Relaxed point defects in HgCd2Se3 (Cc)

Each is one defect in a periodic cell, named by the atoms that it adds and removes. Nearby atoms may have rearranged, and its site needn't be the most stable one. Unless it was free, the lattice is the bulk crystal's, which may come from another functional.

O in place of one Se atom (Cd16Hg8OSe23, charge +2), relaxed in r2SCAN+rVV10:
48
Lattice="6.2462 -6.4851 -7.0659 6.2462 6.4851 -7.0659 8.7305 -6.4851 7.0616" pbc="T T T"
Hg 10.971 -1.172 -10.305
Se 13.601 -1.165 -9.749
Se 9.888 1.128 -9.671
Se 9.844 -3.424 -9.57
Hg 14.009 -5.36 -7.119
Cd 6.326 -1.123 -7.099
Cd 13.751 -0.899 -7.125
Cd 6.306 3.323 -7.072
Hg 9.903 1.131 -7.01
Cd 10.187 -3.441 -6.937
Se 12.724 -3.172 -6.368
Se 8.834 -1.23 -6.286
Se 16.444 -5.4 -6.187
Se 8.799 3.435 -6.219
Se 12.425 1.105 -6.119
O 10.033 -5.399 -5.765
Se 10.809 -5.442 -4.094
Hg 12.447 -7.83 -3.868
Cd 12.393 -3.181 -3.783
Hg 8.757 -0.996 -3.673
Cd 16.159 -5.415 -3.57
Cd 8.724 3.248 -3.604
Cd 5.01 1.039 -3.469
Cd 12.411 1.051 -3.472
Cd 16.091 -9.653 -3.431
Cd 4.841 -3.152 -3.363
Cd 8.376 -5.394 -3.227
Se 14.819 -7.494 -2.656
Se 7.394 -3.122 -2.695
Se 7.513 1.104 -2.702
Se 11.178 -9.726 -2.616
Se 14.778 -3.374 -2.629
Se 11.209 -1.15 -2.635
Se 3.602 -0.979 -2.513
Cd 7.526 -3.396 -0.072
Hg 14.293 -11.902 -0.033
Cd 11.263 -9.617 0.027
Cd 11.264 -1.176 0.005
Cd 3.915 -0.88 0.12
Se 6.481 -1.106 0.624
Hg 11.385 -5.418 0.721
Se 13.938 -5.4 0.938
Se 13.72 -9.609 1.024
Se 9.947 -7.55 0.963
Se 9.966 -3.256 0.957
Se 13.699 -1.179 1.072
Hg 9.796 -7.685 3.688
Se 8.666 -5.392 4.49

O in place of one Se atom (Cd16Hg8OSe23, charge +1, atomic moments summing to 0.7 μB), loosely relaxed in r2SCAN+rVV10:
48
Lattice="6.2462 -6.4851 -7.0659 6.2462 6.4851 -7.0659 8.7305 -6.4851 7.0616" pbc="T T T"
Cd 14.968 -3.296 -10.448
Hg 11.116 -0.973 -10.404
Se 9.954 -3.323 -9.722
Se 9.939 1.22 -9.578
Se 13.632 -1.206 -9.549
Cd 10.255 -2.631 -7.249
Hg 13.831 -5.388 -7.144
Cd 6.267 3.352 -7.024
Cd 13.742 -1.063 -6.915
Hg 9.797 1.602 -6.848
Se 16.308 -5.312 -6.185
Se 8.755 -0.859 -6.152
Se 12.423 1.115 -6.218
Se 12.493 -3.299 -6.133
Se 8.644 3.879 -5.97
O 8.712 -6.949 -5.848
Cd 8.765 -5.94 -3.898
Hg 12.512 -7.606 -3.619
Cd 16.244 -5.363 -3.555
Cd 5.059 1.102 -3.647
Cd 12.499 1.104 -3.595
Cd 5.102 -3.27 -3.508
Cd 12.441 -3.25 -3.471
Hg 8.748 -1.325 -3.477
Se 7.644 -3.629 -2.895
Se 11.173 -5.468 -2.818
Se 15.021 -7.544 -2.706
Se 3.831 -1.057 -2.728
Se 7.527 0.958 -2.727
Se 11.258 -9.736 -2.644
Se 14.945 -3.268 -2.598
Se 11.273 -1.05 -2.642
Hg 11.248 -5.396 -0.158
Cd 7.583 -3.415 -0.231
Cd 4.099 -0.748 -0.182
Hg 14.488 -11.916 -0.123
Cd 15.042 -7.483 -0.083
Cd 11.289 -9.63 -0.003
Cd 11.167 -1.056 0
Se 13.764 -5.339 0.789
Se 10.001 -3.26 0.833
Se 6.47 -1.183 0.767
Se 13.802 -9.614 0.898
Se 10.017 -7.515 0.908
Se 13.637 -1.085 1.024
Cd 9.95 -3.223 3.475
Hg 9.988 -7.648 3.578
Se 8.77 -5.406 4.397

O in place of one Se atom (Cd32Hg16OSe47), relaxed in r2SCAN+rVV10:
96
Lattice="7.4884 -12.9701 -0.0022 7.4884 12.9701 -0.0022 -5.0041 0 14.1297" pbc="T T T"
Cd 7.473 -7.58 0.01
Hg 11.222 -5.465 0.046
Hg 3.755 -5.373 0.011
Cd 7.475 -3.242 0.001
Cd 11.238 -1.105 0.012
Cd 7.48 9.732 0.003
Cd 3.718 -1 0.058
Cd 11.283 3.245 0.055
Se 6.256 -5.402 0.912
Se 9.966 -3.26 0.893
Se 2.484 -3.191 0.891
Se 6.234 -1.068 0.872
Se 13.724 -1.093 0.896
Se 10.017 1.074 0.901
Se 6.232 3.261 0.893
Se 9.99 5.403 0.882
Se 6.257 7.55 0.893
Se 6.279 -9.715 1.01
Se 9.95 -7.645 0.951
Se 2.473 1.147 1.005
Cd 9.955 -3.322 3.533
Cd 2.47 -3.153 3.533
Hg 6.205 -1.025 3.534
Cd 10.054 1.069 3.546
Cd 6.274 3.228 3.541
Cd 6.202 7.505 3.534
Cd 6.219 -5.387 3.555
Hg 2.368 5.135 3.628
Hg 10.073 5.403 3.551
Hg 6.238 11.865 3.578
Cd 6.616 -9.718 3.667
Cd 2.306 1.425 3.661
Se 5.106 -7.625 4.427
Se 8.725 -5.513 4.409
Se 4.966 -3.234 4.425
Se 8.747 -1.101 4.402
Se 1.276 -0.951 4.415
Se 4.879 1.141 4.396
Se 12.571 1.161 4.395
O 1.223 3.216 4.431
Se 8.762 3.223 4.42
Se 4.93 5.343 4.426
Se 8.733 7.594 4.372
Se 4.967 9.683 4.419
Cd 1.262 3.251 6.658
Hg 1.241 -5.384 7.032
Cd 8.726 -1.086 7.041
Hg 4.99 -11.903 7.058
Cd 4.984 -7.554 7.062
Hg 8.706 -5.391 7.078
Cd 4.981 -3.239 7.065
Cd 1.224 -1.07 7.052
Hg 5.017 1.092 7.052
Cd 8.741 3.244 7.062
Cd 4.988 5.396 7.072
Cd 4.99 9.727 7.059
Se 7.511 -7.65 7.836
Se 0.047 1.162 7.847
Se 3.727 -1.086 7.929
Se 11.216 -1.092 7.941
Se 3.657 3.253 7.869
Se 7.48 5.401 7.942
Se 3.746 7.569 7.947
Se 3.734 -9.712 7.954
Se 3.748 -5.405 7.958
Se -0.017 -3.208 7.966
Se 7.464 -3.227 7.972
Se 7.505 1.078 7.965
Cd 0.013 1.116 10.493
Cd 3.722 3.24 10.523
Hg 0.029 5.365 10.507
Cd 3.731 -9.727 10.593
Cd 3.737 -5.415 10.602
Cd 7.467 -3.285 10.621
Cd -0.02 -3.192 10.617
Hg 3.746 -1.096 10.583
Cd 7.453 1.076 10.61
Hg 7.468 5.394 10.613
Cd 3.741 7.571 10.583
Hg 3.765 11.882 10.616
Se 2.482 1.092 11.446
Se 2.494 -7.573 11.507
Se 6.231 -5.461 11.488
Se 2.475 -3.265 11.49
Se 6.245 -1.109 11.5
Se -1.225 -1.01 11.521
Se 9.958 1.091 11.47
Se -1.264 3.223 11.467
Se 6.196 3.222 11.518
Se 2.513 5.4 11.468
Se 6.23 7.601 11.474
Se 2.477 9.71 11.491
Hg 2.486 -11.875 14.122
Hg 2.513 1.106 14.112
Cd -1.255 3.223 14.101
Cd 2.495 5.392 14.113
